Relaxed surfaces of BaCs2Ga4Zn4Sb8O32 (P-4)

Miller indices refer to the conventional cell with roughly a = 10.3 Å, c = 6.2 Å. A slab's termination, or an adsorbate's site, needn't be the most stable one. Unless it was free, the lattice is the bulk crystal's, which may come from another functional.

A (122) slab (4 Ba, 8 Cs, 16 Ga, 128 O, 32 Sb and 16 Zn atoms), relaxed in r2SCAN with the first 78 atoms held:
204
Lattice="12.0166 0 0 -3.2015 21.2587 0 0 0 26.3852" pbc="T T F"
Sb 10.04 0.942 11.363
Sb 8.517 11.537 11.416
Ga 3.42 6.307 11.459
Zn 1.87 16.954 11.49
O 6.582 20.278 11.596
Zn 1.68 0.997 11.754
O 3.119 4.103 11.797
Sb 6.958 6.139 11.841
O 8.118 9.647 11.761
Ga 0.087 11.569 11.778
O 1.447 14.792 11.836
Sb 5.319 16.676 11.838
Ba 5.614 2.655 11.903
Cs -1.194 7.969 11.901
O 6.55 11.819 11.941
Cs -2.797 18.6 11.905
O 8.138 1.165 12.038
Ga 9.535 4.372 12.036
Sb 2.709 9.892 11.964
Sb 1.067 20.43 11.966
O 1.53 6.255 12.071
Zn 7.945 14.943 12.054
O -0.181 16.959 12.187
Ga 6.211 9.631 12.338
Zn 4.557 20.243 12.313
Sb 1.185 4.369 12.447
Sb -0.49 15.031 12.388
O -0.552 13.122 12.747
O 8.644 5.968 12.83
O 3.57 0.815 12.926
O 0.952 2.515 12.88
O 6.36 7.736 12.941
O 4.382 9.905 12.902
O 4.667 18.295 12.862
O 11.244 4.803 12.967
O 1.968 11.501 13.009
O 6.919 16.602 12.956
O 2.686 20.581 13.03
O 9.668 15.322 13.051
O 3.732 6.662 13.334
O 10.413 1.165 13.388
O 6.099 5.141 13.384
O -0.53 10.598 13.404
O 8.753 11.919 13.36
O 4.415 15.749 13.436
O 8.66 3.447 13.498
O 1.779 8.929 13.482
O 2.056 17.315 13.48
O 0.052 19.502 13.458
O 1.021 0.037 13.56
O 6.986 14.125 13.639
Sb 6.838 12.235 13.935
Sb 8.517 1.572 13.988
Ga 0.219 17.6 14.031
Zn 1.87 6.989 14.062
O 6.582 10.313 14.168
Ga 0.087 1.604 14.349
Zn -1.521 12.29 14.326
O 4.917 20.94 14.333
O 1.447 4.827 14.407
Sb 5.319 6.71 14.41
O -0.083 15.397 14.369
Sb 3.757 17.433 14.413
O 6.55 1.853 14.513
Cs 9.22 8.634 14.476
Sb 1.067 10.464 14.538
Ba 2.412 13.948 14.475
Cs 7.621 19.262 14.473
Sb -0.492 21.185 14.536
Zn 7.945 4.978 14.626
O 4.936 12.458 14.61
Ga 6.333 15.665 14.608
O -1.672 17.548 14.643
O -0.181 6.993 14.759
Zn 4.557 10.277 14.885
Ga 3.01 20.924 14.91
Sb -0.49 5.066 14.96
Sb -2.016 15.662 15.018
O -0.205 1.989 8.229
O 9.685 4.233 8.169
O 6.986 5.332 8.198
O 2.763 9.56 8.249
O -0.231 10.533 8.215
O 9.949 12.828 8.237
O 5.019 16.107 8.164
Cs 0.529 7.301 8.29
O 1.092 20.358 8.308
O 4.854 7.521 8.378
Cs -0.983 17.792 8.402
O 2.978 18.162 8.36
O -1.762 20.856 8.369
O 6.994 14.063 8.458
O 9.348 9.192 8.702
Sb 10.056 10.963 8.812
O 7.775 19.658 8.774
Sb 11.707 0.235 8.87
Zn 5.218 5.641 8.939
Ga 3.31 16.371 8.978
Ga 8.748 13.874 9.145
Sb 6.627 15.873 9.13
Ga 2.999 0.1 9.229
O 4.581 3.678 9.219
Zn 1.46 10.708 9.151
O 3.033 14.256 9.226
Zn 11.035 3.435 9.322
Sb 8.5 5.203 9.283
O 1.403 16.202 9.336
Sb 4.175 8.93 9.381
O 8.551 15.88 9.363
Sb 2.573 19.713 9.383
O 9.708 0.506 9.464
O 8.102 11.371 9.517
O 2.872 5.717 9.623
Ba 5.148 12.636 9.735
Zn 7.757 8.907 9.772
Ga 6.226 19.682 9.819
Sb 2.805 3.78 9.86
Sb 1.229 14.346 9.949
O 2.661 1.795 10.014
O 4.379 19.926 10.082
O 0.96 12.444 10.167
O 7.829 7.003 10.29
O 5.878 9.422 10.299
O 6.303 17.626 10.27
O 0.866 3.917 10.426
O 3.547 10.742 10.417
O -0.705 14.745 10.409
O 5.256 0.116 10.522
O 10.051 5.394 10.489
O -0.068 0.513 10.833
O -1.618 11.177 10.829
O 3.696 16.628 10.814
O 7.576 4.4 10.938
O 5.236 6.035 10.947
O 3.202 8.192 10.949
O 6.053 15.079 10.859
O 1.677 18.842 10.91
O -0.568 20.519 10.896
O 0.977 10.001 11.03
O 8.65 13.491 10.98
O 10.212 2.831 11.065
O 11.361 3.145 15.221
O 2.016 1.614 15.449
O 4.746 8.369 15.423
O 5.476 17.256 15.36
O 1.199 21.202 15.434
O 6.962 6.701 15.465
O 2.737 10.596 15.546
O 0.436 12.151 15.45
O 9.86 13.743 15.457
O 8.068 16.044 15.542
O 3.221 19.054 15.482
O 9.673 5.495 15.567
O 4.321 5.863 15.914
O 7.167 12.468 15.913
O 2.875 16.454 15.873
O 8.703 2.047 15.978
O 0.517 17.883 15.998
O 11.544 0.624 16.054
O 0.159 9.569 16.061
O -1.384 20.286 16.088
O 5.48 14.77 16.207
Sb 6.716 2.296 16.439
O 7.041 4.237 16.401
O 2.056 7.185 16.418
Ga 0.236 7.706 16.495
Sb 5.302 12.849 16.486
Zn -1.326 18.336 16.58
O 6.59 0.364 16.781
Ba 2.702 3.837 16.825
O -0.063 5.302 16.863
O -1.709 15.839 16.931
Zn 10.741 2.652 17.038
Sb 3.892 7.594 17
O 3.443 12.923 17.032
Sb 2.207 18.123 16.979
Sb 1.196 0.747 17.088
O 5.12 11.004 17.127
O 4.995 2.487 17.2
Ga 6.698 5.945 17.173
O 10.11 11.565 17.25
Zn 4.911 16.433 17.221
Sb -0.015 11.727 17.329
Zn 4.518 0.176 17.437
Ga 3.176 10.93 17.374
Ga -2.039 13.74 17.362
Sb 10.003 5.725 17.524
O 10.792 7.511 17.632
Sb 8.336 16.33 17.555
O 9.074 18.095 17.603
O 0.47 2.301 17.921
O -0.286 13.513 17.935
O 8.269 6.426 18.01
O 3.452 9.117 18.014
Cs 7.689 9.67 17.997
O 1.595 19.57 17.998
Cs 5.631 19.84 18.006
O 2.777 0.755 18.118
O 5.352 6.884 18.083
O 6.608 16.76 18.141
O 3.638 17.575 18.117
O 9.86 3.975 18.187
O 1.493 11.099 18.241
O 8.524 14.503 18.219

A (122) slab (4 Ba, 8 Cs, 16 Ga, 128 O, 32 Sb and 16 Zn atoms), relaxed in r2SCAN with the first 78 atoms held:
204
Lattice="12.0166 0 0 -3.2015 21.2587 0 0 0 27.0428" pbc="T T F"
Sb 10.04 0.942 11.688
Sb 8.517 11.537 11.741
Ga 3.42 6.307 11.784
Zn 1.87 16.954 11.815
O 6.582 20.278 11.922
Zn 1.68 0.997 12.079
O 3.119 4.103 12.122
O 8.118 9.647 12.086
Ga 0.087 11.569 12.103
Ba 5.614 2.655 12.228
Sb 6.958 6.139 12.166
Cs -1.194 7.969 12.226
O 1.447 14.792 12.161
Sb 5.319 16.676 12.163
Cs -2.797 18.6 12.23
Sb 2.709 9.892 12.289
O 6.55 11.819 12.266
Sb 1.067 20.43 12.291
O 8.138 1.165 12.363
Ga 9.535 4.372 12.361
O 1.53 6.255 12.396
Zn 7.945 14.943 12.379
O -0.181 16.959 12.512
Zn 4.557 20.243 12.639
Ga 6.211 9.631 12.663
Sb -0.49 15.031 12.713
Sb 1.185 4.369 12.772
O -0.552 13.122 13.072
O 0.952 2.515 13.205
O 8.644 5.968 13.155
O 4.382 9.905 13.227
O 4.667 18.295 13.187
O 3.57 0.815 13.251
O 11.244 4.803 13.292
O 6.36 7.736 13.266
O 1.968 11.501 13.334
O 6.919 16.602 13.281
O 9.668 15.322 13.376
O 2.686 20.581 13.355
O 10.413 1.165 13.713
O 6.099 5.141 13.709
O 3.732 6.662 13.659
O -0.53 10.598 13.73
O 8.753 11.919 13.685
O 8.66 3.447 13.823
O 1.779 8.929 13.807
O 4.415 15.749 13.761
O 2.056 17.315 13.805
O 0.052 19.502 13.783
O 1.021 0.037 13.885
O 6.986 14.125 13.964
Sb 8.517 1.572 14.313
Sb 6.838 12.235 14.26
Zn 1.87 6.989 14.387
Ga 0.219 17.6 14.356
O 6.582 10.313 14.493
Ga 0.087 1.604 14.674
O 1.447 4.827 14.733
Sb 5.319 6.71 14.735
Zn -1.521 12.29 14.651
O -0.083 15.397 14.694
Sb 3.757 17.433 14.738
O 4.917 20.94 14.658
O 6.55 1.853 14.838
Cs 9.22 8.634 14.802
Ba 2.412 13.948 14.8
Cs 7.621 19.262 14.798
Sb 1.067 10.464 14.863
O 4.936 12.458 14.935
Ga 6.333 15.665 14.933
Sb -0.492 21.185 14.861
Zn 7.945 4.978 14.951
O -1.672 17.548 14.968
O -0.181 6.993 15.084
Zn 4.557 10.277 15.21
Ga 3.01 20.924 15.235
Sb -0.49 5.066 15.285
Sb -2.016 15.662 15.344
Cs 0.925 7.345 8.263
O 6.871 5.092 8.352
O -0.285 2.021 8.484
O 5.031 16.154 8.506
O 2.633 9.485 8.647
O 5.476 10.289 8.609
O -0.289 10.458 8.563
O 9.971 12.883 8.556
O 1.06 20.344 8.636
O 4.731 7.457 8.695
O 9.001 9.441 8.682
O 7.038 14.112 8.736
O 2.983 18.171 8.683
O -1.824 20.89 8.685
Cs -1.012 17.704 8.771
Sb 10.011 11.002 9.066
O 7.693 19.708 9.077
Sb 11.647 0.261 9.177
Zn 4.998 5.666 9.205
Ga 3.295 16.359 9.305
Zn 7.176 9.65 9.394
O 2.972 14.333 9.434
Ga 2.962 0.072 9.548
O 4.581 3.625 9.505
O 10.104 5.018 9.467
Sb 8.252 5.316 9.533
Zn 1.422 10.664 9.506
Ga 8.739 13.851 9.507
Sb 6.638 15.871 9.457
Sb 4.282 9.081 9.585
Zn 11.224 3.364 9.749
Ba 5.095 12.534 9.743
O 1.382 16.264 9.749
Sb 2.558 19.71 9.706
O 9.695 0.619 9.795
O 8.051 11.542 9.843
O 8.544 15.915 9.766
O 2.88 5.657 9.931
Sb 2.824 3.742 10.195
Ga 6.194 19.593 10.18
O 2.617 1.779 10.32
Sb 1.206 14.366 10.263
O 4.368 19.961 10.406
O 0.939 12.471 10.472
O 7.932 6.909 10.581
O 6.3 17.662 10.619
O -0.72 14.773 10.74
O 5.242 0.123 10.84
O 0.87 3.913 10.75
O 3.516 10.802 10.779
O 5.871 9.105 10.851
O -0.08 0.575 11.131
O -1.636 11.182 11.106
O 3.7 16.645 11.14
O 7.802 4.377 11.235
O 5.287 5.84 11.249
O 6.063 15.101 11.185
O 1.675 18.85 11.242
O -0.583 20.519 11.224
O 3.217 8.202 11.251
O 8.704 13.512 11.349
O 10.225 2.902 11.391
O 0.938 10.02 11.389
O 11.312 3.139 15.51
O 7.006 6.64 15.75
O 9.774 13.724 15.715
O 5.478 17.244 15.692
O 2.001 1.608 15.773
O 4.762 8.341 15.818
O 0.34 12.29 15.789
O 8.049 16.025 15.839
O 3.225 19.054 15.8
O 1.202 21.21 15.759
O 2.694 10.727 15.895
O 9.69 5.443 15.986
O 4.321 5.813 16.206
O 2.891 16.46 16.214
O 11.537 0.6 16.332
O 8.727 2.037 16.294
O 2.043 7.734 16.302
O 7.259 12.523 16.339
O 0.518 17.874 16.329
O -0.069 9.798 16.422
O -1.381 20.273 16.411
O 5.471 14.765 16.55
Sb 6.746 2.273 16.782
O 7.045 4.208 16.754
Sb 5.22 12.882 16.846
Zn -1.342 18.323 16.906
O 6.645 0.332 17.071
O 0.087 5.13 17.175
Ga 8.826 13.233 17.203
O -1.768 15.908 17.25
Zn 10.71 2.608 17.325
Sb 2.202 18.159 17.305
Sb 1.178 0.735 17.398
Ba 2.787 3.831 17.408
Ga 0.811 6.889 17.432
Sb 3.727 7.471 17.373
O 3.379 12.924 17.411
Ga 6.698 5.966 17.473
O 5.159 11.085 17.506
Sb -0.141 11.417 17.457
O 5.063 2.384 17.644
Zn 4.904 16.49 17.552
Ga 3.136 10.908 17.731
Zn 4.525 0.232 17.77
Sb 8.324 16.359 17.835
Sb 10.012 5.684 17.935
O 10.086 11.891 17.861
O 9.026 18.142 17.914
O 0.375 2.205 18.291
O 8.291 6.439 18.348
O -0.881 7.223 18.275
O 3.505 9.182 18.333
O 1.58 19.608 18.311
Cs 5.689 19.89 18.313
O 2.762 0.785 18.428
O 2.416 6.366 18.377
O 5.384 6.909 18.357
O 8.232 14.46 18.383
O 6.605 16.808 18.449
O 9.892 3.923 18.544
O 3.623 17.61 18.457
O 1.341 11.341 18.58
Cs 6.724 9.248 19.246
